Relaxed structures: P63/mmc BaAgP(10-10) on F-43m DyNiSb(100)

2 cells of BaAgP(10-10) on 4 of DyNiSb(100), with [0001] along [01-1]; the film is strained by +0.4% and −0.8% in the plane and +0.2% along its normal. The learned potential PET-MAD placed the film on the substrate, for up to three pairs of terminations. DFT then relaxed up to 6 Å on each side of the interface, with the rest of the substrate held and the rest of the film rigid, and the same atoms of each slab alone.

The interface (24 Ag, 24 Ba, 28 Dy, 28 Ni, 24 P and 28 Sb atoms), relaxed in r2SCAN+rVV10:
156
Lattice="0 8.9006 0 -8.9006 0 0 0 0 60.48" pbc="T T F"
Ni -6.674 0.003 7.267
Ni -2.224 4.453 7.267
Sb -6.678 2.218 8.414
Sb -2.228 2.236 8.416
Sb -6.679 6.686 8.416
Sb -2.227 6.668 8.414
Dy -4.367 0.003 8.457
Dy -0.086 0.004 8.457
Dy -8.818 4.453 8.457
Dy -4.537 4.454 8.457
Ni -4.45 2.228 10.032
Ni 0 2.228 10.032
Ni -4.451 6.678 10.032
Ni 0 6.678 10.032
Sb -4.445 0 11.597
Sb -0.01 0.001 11.597
Dy -6.676 2.219 11.596
Dy -2.227 2.232 11.596
Sb -8.895 4.45 11.597
Sb -4.461 4.451 11.597
Dy -6.677 6.683 11.596
Dy -2.225 6.669 11.596
Ni -6.675 0 13.169
Ni -2.225 0 13.169
Ni -6.675 4.45 13.169
Ni -2.225 4.45 13.169
Dy -4.45 0 14.742
Dy 0 0 14.742
Sb -6.675 2.225 14.742
Sb -2.225 2.225 14.742
Dy -4.45 4.45 14.742
Dy 0 4.45 14.742
Sb -6.675 6.675 14.742
Sb -2.225 6.675 14.742
Ni -4.45 2.225 16.316
Ni 0 2.225 16.316
Ni -4.45 6.675 16.316
Ni 0 6.675 16.316
Sb -4.45 0 17.889
Sb 0 0 17.889
Dy -6.675 2.225 17.889
Dy -2.225 2.225 17.889
Sb -4.45 4.45 17.889
Sb 0 4.45 17.889
Dy -6.675 6.675 17.889
Dy -2.225 6.675 17.889
Ni -6.675 0 19.462
Ni -2.225 0 19.462
Ni -6.675 4.45 19.462
Ni -2.225 4.45 19.462
Dy -4.45 0 21.036
Dy 0 0 21.036
Sb -6.675 2.225 21.036
Sb -2.225 2.225 21.036
Dy -4.45 4.45 21.036
Dy 0 4.45 21.036
Sb -6.675 6.675 21.036
Sb -2.225 6.675 21.036
Ni -4.45 2.225 22.609
Ni 0 2.225 22.609
Ni -4.45 6.675 22.609
Ni 0 6.675 22.609
Sb -4.451 0.007 24.173
Dy -6.684 2.22 24.18
Dy -2.218 2.219 24.181
Sb -4.451 4.441 24.183
Sb -0.001 4.459 24.183
Dy -6.668 6.68 24.181
Dy -2.233 6.68 24.18
Sb -0.001 8.892 24.173
Ni -6.677 -0.001 25.722
Ni -2.227 -0.001 25.722
Ni -2.226 4.448 25.714
Ni -6.677 4.45 25.714
Dy -4.453 0.241 27.292
Sb -6.753 2.3 27.343
Sb -2.149 2.298 27.346
Dy -4.451 4.383 27.319
Dy -0.001 4.514 27.319
Sb -6.599 6.598 27.347
Sb -2.303 6.597 27.344
Dy -0.002 8.654 27.291
Ni -8.899 1.9 28.755
Ni -4.449 6.991 28.753
Ag -6.68 0.012 29.246
Ag -2.231 8.897 29.246
P -0.006 0.183 30.302
P -4.457 8.708 30.3
Ba -6.66 2.347 31.42
Ba -2.256 2.346 31.413
Ba -6.706 6.548 31.405
Ba -2.209 6.549 31.413
P -0.008 4.434 32.739
P -4.458 4.463 32.739
Ag -0.008 0.038 32.815
Ag -4.458 8.856 32.813
P -6.683 8.899 34.03
P -2.233 8.899 34.03
Ag -2.233 4.449 34.069
Ag -6.684 4.451 34.069
Ba -4.459 2.223 35.344
Ba -0.008 2.223 35.344
Ba -4.459 6.674 35.344
Ba -0.008 6.674 35.344
P -6.684 4.449 36.642
P -2.234 4.449 36.642
Ag -6.684 8.899 36.642
Ag -2.234 8.899 36.642
Ag -4.459 4.449 37.939
Ag -0.008 4.449 37.939
P -4.459 8.899 37.939
P -0.008 8.899 37.939
Ba -6.684 2.223 39.237
Ba -2.234 2.223 39.237
Ba -6.684 6.674 39.237
Ba -2.234 6.674 39.237
P -4.459 4.449 40.534
P -0.008 4.449 40.534
Ag -4.459 8.899 40.534
Ag -0.008 8.899 40.534
Ag -6.684 4.449 41.831
Ag -2.234 4.449 41.831
P -6.684 8.899 41.831
P -2.234 8.899 41.831
Ba -4.459 2.223 43.129
Ba -0.008 2.223 43.129
Ba -4.459 6.674 43.129
Ba -0.008 6.674 43.129
P -6.684 4.449 44.426
P -2.234 4.449 44.426
Ag -6.684 8.899 44.426
Ag -2.234 8.899 44.426
Ag -4.459 4.449 45.724
Ag -0.008 4.449 45.724
P -4.459 8.899 45.724
P -0.008 8.899 45.724
Ba -6.684 2.223 47.021
Ba -2.234 2.223 47.021
Ba -6.684 6.674 47.021
Ba -2.234 6.674 47.021
P -4.461 4.448 48.344
P -0.011 4.448 48.344
Ag -4.462 8.895 48.3
Ag -0.011 8.895 48.3
Ag -6.685 4.453 49.614
Ag -2.235 4.453 49.614
P -6.688 8.897 49.657
P -2.237 8.897 49.657
Ba -4.46 2.188 50.88
Ba -0.01 2.188 50.88
Ba -4.457 6.705 50.881
Ba -0.007 6.705 50.881
P -6.694 4.442 52.187
P -2.243 4.442 52.187
Ag -4.468 4.446 53.169
Ag -0.018 4.446 53.169

The strained slab of P63/mmc BaAgP(10-10) alone (24 Ag, 24 Ba and 24 P atoms), relaxed in r2SCAN+rVV10:
72
Lattice="0 8.9006 0 -8.9006 0 0 0 0 38.4" pbc="T T F"
Ag -6.689 8.899 7.249
Ag -2.238 8.898 7.25
P -4.464 0 8.194
P -0.013 8.893 8.194
Ba -6.688 2.265 9.501
Ba -2.239 2.265 9.5
Ba -6.689 6.631 9.499
Ba -2.239 6.63 9.5
P -4.463 4.448 10.748
P -0.013 4.448 10.748
Ag -4.463 8.898 10.757
Ag -0.013 8.897 10.757
P -6.689 8.899 12.041
P -2.239 8.899 12.04
Ag -6.688 4.447 12.082
Ag -2.238 4.447 12.083
Ba -4.464 2.222 13.359
Ba -0.014 2.222 13.359
Ba -4.464 6.673 13.359
Ba -0.014 6.673 13.359
P -6.689 4.448 14.656
P -2.239 4.448 14.656
Ag -6.689 8.898 14.656
Ag -2.239 8.898 14.656
Ag -4.464 4.448 15.954
Ag -0.014 4.448 15.954
P -4.464 8.898 15.954
P -0.014 8.898 15.954
Ba -6.689 2.222 17.251
Ba -2.239 2.222 17.251
Ba -6.689 6.673 17.251
Ba -2.239 6.673 17.251
P -4.464 4.448 18.549
P -0.014 4.448 18.549
Ag -4.464 8.898 18.549
Ag -0.014 8.898 18.549
Ag -6.689 4.448 19.846
Ag -2.239 4.448 19.846
P -6.689 8.898 19.846
P -2.239 8.898 19.846
Ba -4.464 2.222 21.143
Ba -0.014 2.222 21.143
Ba -4.464 6.673 21.143
Ba -0.014 6.673 21.143
P -6.689 4.448 22.441
P -2.239 4.448 22.441
Ag -6.689 8.898 22.441
Ag -2.239 8.898 22.441
Ag -4.464 4.448 23.738
Ag -0.014 4.448 23.738
P -4.464 8.898 23.738
P -0.014 8.898 23.738
Ba -6.689 2.222 25.036
Ba -2.239 2.222 25.036
Ba -6.689 6.673 25.036
Ba -2.239 6.673 25.036
Ag -4.467 8.894 26.314
Ag -0.017 8.894 26.314
P -4.467 4.447 26.359
P -0.016 4.447 26.359
Ag -6.691 4.452 27.629
Ag -2.241 4.452 27.629
P -6.693 8.896 27.672
P -2.243 8.896 27.672
Ba -4.466 2.187 28.894
Ba -0.016 2.187 28.894
Ba -4.463 6.704 28.896
Ba -0.012 6.704 28.896
P -6.699 4.441 30.201
P -2.249 4.441 30.201
Ag -4.473 4.445 31.183
Ag -0.023 4.445 31.183
